Relaxed structures from a DFT study of CH3NH adsorbed on Si/Ti-terminated C54-TiSi2(131) (axes a < b < c)

They can include metastable forms and reference structures, such as a clean host or a free molecule. Learned potentials proposed many of the starting structures, and made any amorphous part.

A slab (CH4NSi48Ti24), relaxed in rev-vdW-DF2 with the first 36 atoms held:
78
Lattice="11.2998 0 0 -0.3276 9.7828 0 0 0 25" pbc="T T F"
Ti 2.534 0.134 6.02
Si -0.004 1.211 6
Si 8.731 2.317 6.04
Ti 6.192 3.394 6.02
Si 3.653 4.472 6
Si 1.088 5.578 6.04
Ti 9.849 6.655 6.02
Si 7.311 7.733 6
Si 4.746 8.839 6.04
Si 6.667 0.95 6.575
Si 4.103 2.057 6.615
Ti 1.564 3.134 6.596
Si 10.325 4.211 6.575
Si 7.76 5.317 6.615
Ti 5.221 6.395 6.596
Si 2.682 7.472 6.575
Si 0.117 8.578 6.615
Ti 8.879 9.656 6.596
Si 4.083 0.167 8.302
Si 1.518 1.274 8.342
Ti 10.279 2.351 8.322
Si 7.74 3.428 8.302
Si 5.175 4.535 8.342
Ti 2.636 5.612 8.322
Si 0.098 6.689 8.302
Si 8.832 7.796 8.342
Ti 6.294 8.873 8.322
Si 8.189 1.013 8.918
Ti 5.651 2.09 8.898
Si 3.112 3.168 8.878
Si 0.547 4.274 8.918
Ti 9.308 5.351 8.898
Si 6.769 6.428 8.878
Si 4.204 7.535 8.918
Ti 1.666 8.612 8.898
Si 10.427 9.69 8.878
Si 0.513 2.384 10.622
Si 4.176 5.652 10.625
Si 7.833 8.918 10.623
Si 5.598 0.259 10.686
Ti 3.052 1.325 10.663
Si 9.255 3.524 10.681
Ti 6.701 4.59 10.682
Si 1.623 6.778 10.67
Ti 10.365 7.844 10.663
Ti 9.724 1.042 11.248
Si 7.221 2.146 11.181
Ti 2.087 4.306 11.201
Si 10.887 5.401 11.171
Ti 5.748 7.567 11.205
Si 3.246 8.668 11.184
Si 0.948 0.005 11.329
Si 4.608 3.256 11.272
Si 8.271 6.52 11.259
Ti 7.152 0.281 12.899
Si 4.681 1.275 12.921
Si 1.988 2.479 12.923
Ti 10.791 3.558 12.89
Si 8.33 4.556 12.929
Ti 3.155 6.81 12.891
Si 0.696 7.777 12.862
Si 5.643 5.742 12.966
Si 9.373 8.966 12.989
Ti 6.194 3.27 13.443
Ti 9.877 6.519 13.43
Si 7.296 7.574 13.45
Ti 2.537 0.012 13.498
Si 8.7 2.163 13.519
Si 3.621 4.316 13.476
Si 1.123 5.358 13.544
Si 4.758 8.648 13.532
Si -0.035 1.152 13.589
N 0.95 0.4 14.99
H 0.172 9.313 15.295
H 1.666 2.22 15.804
C 1.264 1.259 16.157
H 2.023 0.775 16.791
H 0.365 1.461 16.76

A slab (CH4NSi48Ti24), relaxed in rev-vdW-DF2 with the first 36 atoms held:
78
Lattice="11.2998 0 0 -0.3276 9.7828 0 0 0 25" pbc="T T F"
Ti 2.534 0.134 6.02
Si -0.004 1.211 6
Si 8.731 2.317 6.04
Ti 6.192 3.394 6.02
Si 3.653 4.472 6
Si 1.088 5.578 6.04
Ti 9.849 6.655 6.02
Si 7.311 7.733 6
Si 4.746 8.839 6.04
Si 6.667 0.95 6.575
Si 4.103 2.057 6.615
Ti 1.564 3.134 6.596
Si 10.325 4.211 6.575
Si 7.76 5.317 6.615
Ti 5.221 6.395 6.596
Si 2.682 7.472 6.575
Si 0.117 8.578 6.615
Ti 8.879 9.656 6.596
Si 4.083 0.167 8.302
Si 1.518 1.274 8.342
Ti 10.279 2.351 8.322
Si 7.74 3.428 8.302
Si 5.175 4.535 8.342
Ti 2.636 5.612 8.322
Si 0.098 6.689 8.302
Si 8.832 7.796 8.342
Ti 6.294 8.873 8.322
Si 8.189 1.013 8.918
Ti 5.651 2.09 8.898
Si 3.112 3.168 8.878
Si 0.547 4.274 8.918
Ti 9.308 5.351 8.898
Si 6.769 6.428 8.878
Si 4.204 7.535 8.918
Ti 1.666 8.612 8.898
Si 10.427 9.69 8.878
Si 0.509 2.392 10.621
Ti 10.357 7.849 10.644
Si 7.848 8.923 10.618
Si 5.603 0.256 10.687
Ti 3.05 1.321 10.686
Si 9.248 3.526 10.684
Ti 6.686 4.603 10.694
Si 4.159 5.656 10.66
Si 1.644 6.762 10.67
Ti 5.78 7.558 11.133
Ti 9.729 1.053 11.212
Si 7.22 2.165 11.178
Ti 2.072 4.285 11.244
Si 10.887 5.408 11.188
Si 3.252 8.643 11.205
Si 0.943 0.017 11.266
Si 4.588 3.26 11.308
Si 8.274 6.526 11.264
Si 0.584 7.808 12.731
Ti 7.172 0.305 12.867
Si 4.674 1.267 12.932
Ti 10.787 3.532 12.882
Si 8.325 4.555 12.915
Si 1.965 2.409 12.997
Si 5.605 5.791 12.984
Si 9.325 8.998 12.981
Ti 3.091 6.93 13.122
Ti 6.178 3.293 13.447
Ti 9.844 6.523 13.441
Si 4.952 8.584 13.417
Si 11.219 1.075 13.529
Si 8.727 2.148 13.527
Si 3.591 4.334 13.491
Si 1.046 5.378 13.544
Si 7.315 7.574 13.455
Ti 2.253 9.633 13.536
N 2.379 8.117 14.946
H 1.465 7.731 15.209
H 4.136 8.71 15.994
C 3.201 8.158 16.174
H 3.48 7.143 16.508
H 2.658 8.654 16.996

A slab (CH4NSi48Ti24), relaxed in rev-vdW-DF2 with the first 36 atoms held:
78
Lattice="11.2998 0 0 -0.3276 9.7828 0 0 0 25" pbc="T T F"
Ti 2.534 0.134 6.02
Si -0.004 1.211 6
Si 8.731 2.317 6.04
Ti 6.192 3.394 6.02
Si 3.653 4.472 6
Si 1.088 5.578 6.04
Ti 9.849 6.655 6.02
Si 7.311 7.733 6
Si 4.746 8.839 6.04
Si 6.667 0.95 6.575
Si 4.103 2.057 6.615
Ti 1.564 3.134 6.596
Si 10.325 4.211 6.575
Si 7.76 5.317 6.615
Ti 5.221 6.395 6.596
Si 2.682 7.472 6.575
Si 0.117 8.578 6.615
Ti 8.879 9.656 6.596
Si 4.083 0.167 8.302
Si 1.518 1.274 8.342
Ti 10.279 2.351 8.322
Si 7.74 3.428 8.302
Si 5.175 4.535 8.342
Ti 2.636 5.612 8.322
Si 0.098 6.689 8.302
Si 8.832 7.796 8.342
Ti 6.294 8.873 8.322
Si 8.189 1.013 8.918
Ti 5.651 2.09 8.898
Si 3.112 3.168 8.878
Si 0.547 4.274 8.918
Ti 9.308 5.351 8.898
Si 6.769 6.428 8.878
Si 4.204 7.535 8.918
Ti 1.666 8.612 8.898
Si 10.427 9.69 8.878
Si 0.511 2.384 10.624
Si 4.175 5.651 10.628
Si 7.831 8.918 10.621
Si 5.595 0.259 10.684
Ti 3.051 1.323 10.664
Si 9.257 3.526 10.678
Ti 6.702 4.592 10.684
Si 1.619 6.778 10.675
Ti 10.363 7.854 10.677
Ti 9.718 1.047 11.209
Si 7.223 2.146 11.175
Ti 2.084 4.304 11.204
Si 10.885 5.402 11.175
Ti 5.75 7.566 11.21
Si 3.246 8.665 11.185
Si 0.946 0.013 11.335
Si 4.606 3.256 11.273
Si 8.271 6.52 11.269
Ti 7.146 0.28 12.888
Si 4.682 1.272 12.915
Si 1.974 2.463 12.914
Ti 10.793 3.539 12.891
Si 8.337 4.55 12.928
Ti 3.153 6.807 12.894
Si 0.7 7.788 12.864
Si 5.643 5.742 12.973
Si 9.392 9.011 13.022
Ti 6.199 3.266 13.44
Ti 9.876 6.524 13.432
Ti 2.541 0.01 13.509
Si 8.718 2.134 13.504
Si 3.62 4.309 13.473
Si 1.114 5.358 13.541
Si 7.313 7.579 13.452
Si 4.76 8.641 13.534
Si 11.249 1.116 13.671
N 1.071 0.492 15.067
H 1.405 1.346 15.537
H -0.217 8.475 15.599
C 0.253 9.335 16.097
H 1.09 8.965 16.706
H 11.132 0.028 16.752

A slab (CH4NSi48Ti24), relaxed in rev-vdW-DF2 with the first 36 atoms held:
78
Lattice="11.2998 0 0 -0.3276 9.7828 0 0 0 25" pbc="T T F"
Ti 2.534 0.134 6.02
Si -0.004 1.211 6
Si 8.731 2.317 6.04
Ti 6.192 3.394 6.02
Si 3.653 4.472 6
Si 1.088 5.578 6.04
Ti 9.849 6.655 6.02
Si 7.311 7.733 6
Si 4.746 8.839 6.04
Si 6.667 0.95 6.575
Si 4.103 2.057 6.615
Ti 1.564 3.134 6.596
Si 10.325 4.211 6.575
Si 7.76 5.317 6.615
Ti 5.221 6.395 6.596
Si 2.682 7.472 6.575
Si 0.117 8.578 6.615
Ti 8.879 9.656 6.596
Si 4.083 0.167 8.302
Si 1.518 1.274 8.342
Ti 10.279 2.351 8.322
Si 7.74 3.428 8.302
Si 5.175 4.535 8.342
Ti 2.636 5.612 8.322
Si 0.098 6.689 8.302
Si 8.832 7.796 8.342
Ti 6.294 8.873 8.322
Si 8.189 1.013 8.918
Ti 5.651 2.09 8.898
Si 3.112 3.168 8.878
Si 0.547 4.274 8.918
Ti 9.308 5.351 8.898
Si 6.769 6.428 8.878
Si 4.204 7.535 8.918
Ti 1.666 8.612 8.898
Si 10.427 9.69 8.878
Si 0.516 2.396 10.622
Si 4.169 5.644 10.624
Si 7.832 8.911 10.628
Si 5.605 0.256 10.675
Ti 3.049 1.332 10.676
Si 9.253 3.519 10.684
Ti 6.709 4.584 10.663
Si 1.614 6.787 10.678
Ti 10.359 7.853 10.684
Ti 9.735 1.044 11.209
Si 7.231 2.142 11.185
Ti 2.076 4.308 11.211
Si 10.88 5.407 11.175
Ti 5.742 7.565 11.205
Si 3.243 8.662 11.175
Si 4.604 3.273 11.335
Si 8.264 6.516 11.273
Si 0.629 9.781 11.268
Ti 7.139 0.285 12.894
Si 4.686 1.265 12.864
Ti 10.804 3.541 12.888
Si 8.339 4.532 12.914
Si 5.632 5.723 12.914
Ti 3.151 6.801 12.89
Si 0.694 7.812 12.929
Si 2.078 2.487 13.019
Si 9.3 9.003 12.973
Ti 2.561 0.002 13.432
Ti 9.856 6.527 13.44
Si -0.003 1.057 13.452
Si 8.747 2.118 13.534
Ti 6.199 3.27 13.509
Si 1.074 5.396 13.504
Si 7.279 7.569 13.473
Si 4.771 8.619 13.542
Si 3.605 4.377 13.67
N 4.725 3.753 15.066
H 5.056 4.609 15.533
H 3.785 1.943 15.599
C 4.233 2.814 16.097
H 5.067 2.461 16.721
H 3.469 3.284 16.736

A slab (CH4NSi48Ti24), relaxed in rev-vdW-DF2 with the first 36 atoms held:
78
Lattice="11.2998 0 0 -0.3276 9.7828 0 0 0 25" pbc="T T F"
Ti 2.534 0.134 6.02
Si -0.004 1.211 6
Si 8.731 2.317 6.04
Ti 6.192 3.394 6.02
Si 3.653 4.472 6
Si 1.088 5.578 6.04
Ti 9.849 6.655 6.02
Si 7.311 7.733 6
Si 4.746 8.839 6.04
Si 6.667 0.95 6.575
Si 4.103 2.057 6.615
Ti 1.564 3.134 6.596
Si 10.325 4.211 6.575
Si 7.76 5.317 6.615
Ti 5.221 6.395 6.596
Si 2.682 7.472 6.575
Si 0.117 8.578 6.615
Ti 8.879 9.656 6.596
Si 4.083 0.167 8.302
Si 1.518 1.274 8.342
Ti 10.279 2.351 8.322
Si 7.74 3.428 8.302
Si 5.175 4.535 8.342
Ti 2.636 5.612 8.322
Si 0.098 6.689 8.302
Si 8.832 7.796 8.342
Ti 6.294 8.873 8.322
Si 8.189 1.013 8.918
Ti 5.651 2.09 8.898
Si 3.112 3.168 8.878
Si 0.547 4.274 8.918
Ti 9.308 5.351 8.898
Si 6.769 6.428 8.878
Si 4.204 7.535 8.918
Ti 1.666 8.612 8.898
Si 10.427 9.69 8.878
Si 0.514 2.388 10.625
Si 4.173 5.65 10.628
Si 7.834 8.912 10.631
Si 5.606 0.259 10.68
Ti 3.045 1.33 10.684
Si 9.251 3.53 10.694
Ti 6.704 4.593 10.679
Si 1.613 6.783 10.687
Ti 10.369 7.853 10.673
Ti 9.729 1.049 11.214
Si 7.229 2.15 11.183
Ti 2.097 4.295 11.185
Si 10.895 5.401 11.191
Ti 5.743 7.562 11.184
Si 3.247 8.669 11.177
Si 4.611 3.261 11.275
Si 8.274 6.523 11.299
Si 0.623 9.78 11.288
Ti 7.135 0.289 12.901
Si 4.686 1.278 12.9
Ti 10.791 3.535 12.895
Si 8.327 4.552 12.929
Ti 3.145 6.804 12.887
Si 0.71 7.8 12.902
Si 9.303 8.989 12.944
Si 1.966 2.477 12.964
Si 5.638 5.732 12.978
Ti 2.556 0.002 13.439
Ti 6.204 3.259 13.447
Si 11.262 1.045 13.502
Si 8.732 2.134 13.526
Si 3.619 4.309 13.471
Si 1.146 5.321 13.505
Si 7.211 7.577 13.455
Si 4.767 8.623 13.515
Ti 9.86 6.542 13.612
N 9.891 6.758 15.507
H 10.422 5.982 15.927
H 8.838 8.48 16.075
C 9.47 7.702 16.526
H 10.336 8.202 17
H 8.887 7.209 17.324
